Relaxed structures: Pm-3m KTaO3(100) on Pm-3m SrTiO3(100)

2 cells of KTaO3(100) on 2 of SrTiO3(100), with [01-1] along [011]; the film is strained by −2.0% and −2.0% in the plane and +0.9% along its normal. The learned potential PET-MAD placed the film on the substrate, for up to three pairs of terminations. DFT then relaxed up to 6 Å on each side of the interface, with the rest of the substrate held and the rest of the film rigid, and the same atoms of each slab alone.

The interface (10 K, 60 O, 10 Sr, 10 Ta and 10 Ti atoms), relaxed in r2SCAN+rVV10:
100
Lattice="3.902 3.902 0 -3.902 3.902 0 0 0 53.76" pbc="T T F"
O 1.948 1.948 6.827
O 1.948 5.85 6.827
Sr -3.898 3.904 7.035
Sr 0.004 3.904 7.035
Ti -1.95 1.952 8.727
Ti 1.952 1.952 8.727
O -0.001 1.949 8.773
O -1.952 3.9 8.772
O 1.95 3.9 8.772
O -0.001 5.851 8.773
O 1.95 1.949 10.739
O 1.95 5.851 10.739
Sr -3.9 3.903 10.781
Sr 0.002 3.903 10.781
Ti -1.951 1.951 12.674
O 0 1.951 12.674
Ti 1.951 1.951 12.674
O -1.951 3.902 12.674
O 1.951 3.902 12.674
O 0 5.853 12.674
Sr 0 0 14.625
O -1.951 1.951 14.625
O 1.951 1.951 14.625
Sr 0 3.902 14.625
Ti -1.951 1.951 16.576
O 0 1.951 16.576
Ti 1.951 1.951 16.576
O -1.951 3.902 16.576
O 1.951 3.902 16.576
O 0 5.853 16.576
Sr 0 0 18.527
O -1.951 1.951 18.527
O 1.951 1.951 18.527
Sr 0 3.902 18.527
Ti 1.925 5.818 20.422
Ti 1.916 1.92 20.511
O 0.011 2.113 20.467
O -2.077 3.914 20.479
O 2.109 3.922 20.478
O 0.02 5.727 20.481
O -1.922 1.972 22.401
O 1.957 1.966 22.451
Sr -0.021 3.882 22.477
Sr -0.027 7.769 22.529
Ti 1.908 5.806 24.2
Ti 1.888 1.888 24.436
O 0.017 1.987 24.382
O -1.896 3.919 24.374
O 1.96 3.958 24.361
O 0.058 5.878 24.358
K 0.021 3.924 26.289
O -1.921 5.88 26.462
Ta -1.917 5.885 28.286
O -0.003 1.997 28.425
O -1.902 3.894 28.425
O 1.971 3.968 28.423
O 0.071 5.864 28.422
Ta -1.918 1.982 28.698
O -1.918 1.981 30.546
K -3.867 3.931 30.499
K 0.033 3.931 30.515
O -1.917 5.883 30.567
Ta -1.917 1.981 32.56
O 0.034 1.981 32.56
O -1.917 3.932 32.56
O 1.985 3.932 32.56
Ta -1.917 5.883 32.56
O 0.034 5.883 32.56
O -1.917 1.981 34.57
K -3.868 3.932 34.57
K 0.034 3.932 34.57
O -1.917 5.883 34.57
Ta -1.917 1.981 36.58
O 0.034 1.981 36.58
O -1.917 3.932 36.58
O 1.985 3.932 36.58
Ta -1.917 5.883 36.58
O 0.034 5.883 36.58
O -1.917 1.981 38.59
K -3.868 3.932 38.59
K 0.034 3.932 38.59
O -1.917 5.883 38.59
Ta -1.917 1.981 40.6
O 0.034 1.981 40.6
O -1.917 3.932 40.6
O 1.985 3.932 40.6
Ta -1.917 5.883 40.6
O 0.034 5.883 40.6
O -1.917 1.98 42.568
K -3.867 3.931 42.649
O -1.915 5.882 42.629
K 0.035 3.929 42.669
Ta -1.917 5.882 44.475
O 0.081 1.954 44.792
O 2.005 3.884 44.795
O -1.933 3.974 44.792
O -0.011 5.904 44.8
Ta -1.918 1.98 44.967
O -1.911 1.982 46.753
K -3.865 3.933 46.925

The strained slab of Pm-3m KTaO3(100) alone (10 K, 30 O and 10 Ta atoms), relaxed in r2SCAN+rVV10:
50
Lattice="3.902 3.902 0 -3.902 3.902 0 0 0 34.56" pbc="T T F"
K 0.038 3.934 6.982
O -1.911 5.886 7.113
Ta -1.913 5.885 8.899
O -0.008 2.005 9.057
O -1.893 3.887 9.058
O 1.971 3.981 9.059
O 0.085 5.862 9.059
Ta -1.913 1.983 9.391
O -1.912 1.984 11.232
K -3.864 3.934 11.195
K 0.038 3.935 11.213
O -1.913 5.886 11.279
Ta -1.913 1.984 13.259
O 0.038 1.984 13.259
O -1.913 3.935 13.259
O 1.989 3.935 13.259
Ta -1.913 5.886 13.259
O 0.038 5.886 13.259
O -1.913 1.984 15.269
K -3.864 3.935 15.269
K 0.038 3.935 15.269
O -1.913 5.886 15.269
Ta -1.913 1.984 17.279
O 0.038 1.984 17.279
O -1.913 3.935 17.279
O 1.989 3.935 17.279
Ta -1.913 5.886 17.279
O 0.038 5.886 17.279
O -1.913 1.984 19.288
K -3.864 3.935 19.288
K 0.038 3.935 19.288
O -1.913 5.886 19.288
Ta -1.913 1.984 21.298
O 0.038 1.984 21.298
O -1.913 3.935 21.298
O 1.989 3.935 21.298
Ta -1.913 5.886 21.298
O 0.038 5.886 21.298
O -1.913 1.983 23.267
K -3.864 3.934 23.348
O -1.911 5.885 23.328
K 0.039 3.932 23.368
Ta -1.913 5.884 25.174
O 0.085 1.957 25.49
O 2.009 3.887 25.494
O -1.929 3.977 25.491
O -0.007 5.907 25.498
Ta -1.914 1.983 25.666
O -1.907 1.985 27.452
K -3.861 3.936 27.624

The interface (10 K, 60 O, 10 Sr, 10 Ta and 10 Ti atoms), relaxed in r2SCAN+rVV10:
100
Lattice="3.902 3.902 0 -3.902 3.902 0 0 0 53.76" pbc="T T F"
O 0.046 1.98 6.623
O -1.913 3.937 6.617
O 1.989 3.937 6.617
O 0.046 5.881 6.623
Ti 1.89 1.905 6.711
Ti 1.89 5.806 6.711
Sr -0.035 3.886 8.451
Sr 3.867 3.886 8.451
O -1.932 1.957 8.551
O -1.932 5.859 8.551
Ti 1.908 1.948 10.519
O 0.022 1.952 10.502
O -1.923 3.902 10.502
O 1.979 3.902 10.502
Ti 1.908 5.85 10.519
O 0.022 5.854 10.502
Sr 0 0 12.441
O -1.951 1.951 12.441
O 1.951 1.951 12.441
Sr 0 3.902 12.441
Ti -1.951 1.951 14.392
O 0 1.951 14.392
Ti 1.951 1.951 14.392
O -1.951 3.902 14.392
O 1.951 3.902 14.392
O 0 5.853 14.392
Sr 0 0 16.343
O -1.951 1.951 16.343
O 1.951 1.951 16.343
Sr 0 3.902 16.343
Ti -1.951 1.951 18.294
O 0 1.951 18.294
Ti 1.951 1.951 18.294
O -1.951 3.902 18.294
O 1.951 3.902 18.294
O 0 5.853 18.294
Sr 0.001 0.004 20.209
O -1.945 1.954 20.239
O 1.949 1.952 20.231
Sr 0.002 3.905 20.182
Ti -1.948 1.963 22.213
O -0.001 1.972 22.199
Ti 1.955 1.961 22.246
O -1.953 3.902 22.193
O 1.962 3.912 22.191
O 0.008 5.843 22.181
Sr 0.01 3.921 23.864
Sr 0.002 0.014 24.046
O -1.934 5.858 24.128
O 1.942 5.854 24.162
O 0.046 0.093 26.7
K -1.898 2.051 26.666
Ta 0.057 0.107 28.5
O 0.042 2.101 28.663
O -1.851 3.994 28.665
O 1.966 4.026 28.673
O 0.074 5.918 28.675
Ta 0.057 4.009 28.983
K -1.894 2.059 30.801
K 2.009 2.059 30.783
O 0.056 4.007 30.825
O 0.058 0.109 30.866
Ta 0.058 0.108 32.846
O 0.058 2.059 32.846
O -1.893 4.01 32.846
Ta 0.058 4.01 32.846
O 2.009 4.01 32.846
O 0.058 5.961 32.846
O 0.058 0.108 34.856
K -1.893 2.059 34.856
K 2.009 2.059 34.856
O 0.058 4.01 34.856
Ta 0.058 0.108 36.866
O 0.058 2.059 36.866
O -1.893 4.01 36.866
Ta 0.058 4.01 36.866
O 2.009 4.01 36.866
O 0.058 5.961 36.866
O 0.058 0.108 38.876
K -1.893 2.059 38.876
K 2.009 2.059 38.876
O 0.058 4.01 38.876
Ta 0.058 0.108 40.886
O 0.058 2.059 40.886
O -1.893 4.01 40.886
Ta 0.058 4.01 40.886
O 2.009 4.01 40.886
O 0.058 5.961 40.886
O 0.06 0.106 42.915
K 2.009 2.058 42.935
O 0.057 4.009 42.854
K -1.893 2.056 42.956
Ta 0.058 0.106 44.762
O 0.078 2.011 45.081
O -1.939 4.031 45.086
O 2.055 3.983 45.078
O 0.041 6.003 45.078
Ta 0.056 4.008 45.253
O 0.063 4.011 47.04
K 2.011 2.06 47.211
